Relaxed surfaces of Pt2SnBi3 (Pm)

Miller indices refer to the conventional cell with roughly a = 5.7 Å, b = 4.1 Å, c = 6.9 Å, beta = 90.7°. A slab's termination, or an adsorbate's site, needn't be the most stable one. Unless it was free, the lattice is the bulk crystal's, which may come from another functional.

A (110) slab (9 Bi, 6 Pt and 3 Sn atoms), relaxed in RPBE with the first 6 atoms held:
18
Lattice="6.9453 0 0 0.0567 7.0484 0 0 0 22.6162" pbc="T T F"
Sn 4.517 3.426 10.579
Bi 6.068 6.923 10.599
Pt 6.943 2.425 11.305
Pt 3.578 5.889 11.349
Bi 2.6 1.464 12.001
Bi 1.04 4.939 12.037
Bi 5.956 4.685 7.115
Sn 4.544 1.219 7.604
Pt 6.892 0.062 8.035
Pt 3.574 3.626 8.114
Bi 0.918 2.682 8.583
Bi 2.608 6.193 8.579
Bi 6.037 2.034 14.013
Sn 4.426 5.553 13.97
Pt 3.421 1.021 14.517
Pt 6.956 4.645 14.504
Bi 2.495 3.545 15.309
Bi 1.067 7.04 15.433

A (110) slab (9 Bi, 6 Pt and 3 Sn atoms), relaxed in RPBE with the first 10 atoms held:
18
Lattice="6.9453 0 0 0.0567 7.0484 0 0 0 22.6162" pbc="T T F"
Bi 1.067 7.04 5.933
Bi 2.495 3.545 6.057
Pt 3.421 1.021 6.85
Pt 6.956 4.645 6.862
Bi 6.037 2.034 7.353
Sn 4.426 5.553 7.397
Bi 1.04 4.939 9.329
Bi 2.6 1.464 9.365
Pt 3.578 5.889 10.018
Pt 6.943 2.425 10.061
Sn 4.564 3.489 10.697
Bi 6.035 6.961 10.689
Bi 0.933 2.696 12.769
Bi 2.595 6.203 12.774
Pt 3.591 3.644 13.172
Pt 6.884 0.078 13.257
Sn 4.541 1.237 13.671
Bi 5.957 4.709 14.197

A (110) slab with H added as an adsorbate (9 Bi, 1 H, 6 Pt and 3 Sn atoms), relaxed in RPBE with the first 10 atoms held:
19
Lattice="6.9453 0 0 0.0567 7.0484 0 0 0 22.6162" pbc="T T F"
Bi 5.956 4.685 5.865
Sn 4.544 1.219 6.354
Pt 6.892 0.062 6.785
Pt 3.574 3.626 6.864
Bi 0.918 2.682 7.333
Bi 2.608 6.193 7.329
Sn 4.517 3.426 9.329
Bi 6.068 6.923 9.349
Pt 6.943 2.425 10.055
Pt 3.578 5.889 10.099
Bi 1.076 4.903 10.626
Bi 2.574 1.477 10.656
Sn 4.505 4.787 12.535
Bi 6.101 1.346 12.641
Pt 0.108 3.923 12.933
Pt 3.496 0.205 12.962
Bi 2.556 2.821 13.847
Bi 1.107 6.297 13.983
H 4.064 6.955 14.444

A (110) slab with H added as an adsorbate (9 Bi, 1 H, 6 Pt and 3 Sn atoms), relaxed in RPBE with the first 10 atoms held:
19
Lattice="6.9453 0 0 0.0567 7.0484 0 0 0 22.6162" pbc="T T F"
Bi 1.067 7.04 5.933
Bi 2.495 3.545 6.057
Pt 3.421 1.021 6.85
Pt 6.956 4.645 6.862
Bi 6.037 2.034 7.353
Sn 4.426 5.553 7.397
Bi 1.04 4.939 9.329
Bi 2.6 1.464 9.365
Pt 3.578 5.889 10.018
Pt 6.943 2.425 10.061
Sn 4.575 3.493 10.735
Bi 6.043 6.946 10.768
Bi 0.879 2.609 12.775
Bi 2.572 6.053 12.763
Pt 3.545 3.498 13.2
Pt 6.938 7.003 13.44
Sn 4.511 1.09 13.651
Bi 5.887 4.524 14.291
H 0.564 0.071 14.91

A (110) slab (9 Bi, 6 Pt and 3 Sn atoms), relaxed in RPBE with the first 10 atoms held:
18
Lattice="6.9453 0 0 0.0567 7.0484 0 0 0 22.6162" pbc="T T F"
Bi 5.956 4.685 5.865
Sn 4.544 1.219 6.354
Pt 6.892 0.062 6.785
Pt 3.574 3.626 6.864
Bi 0.918 2.682 7.333
Bi 2.608 6.193 7.329
Sn 4.517 3.426 9.329
Bi 6.068 6.923 9.349
Pt 6.943 2.425 10.055
Pt 3.578 5.889 10.099
Bi 2.56 1.437 10.558
Bi 1.082 4.884 10.7
Bi 6.022 1.57 12.691
Sn 4.447 5.073 12.665
Pt 3.386 0.526 12.95
Pt 0.048 4.146 13.062
Bi 2.522 3.005 13.925
Bi 1.085 6.544 14.027
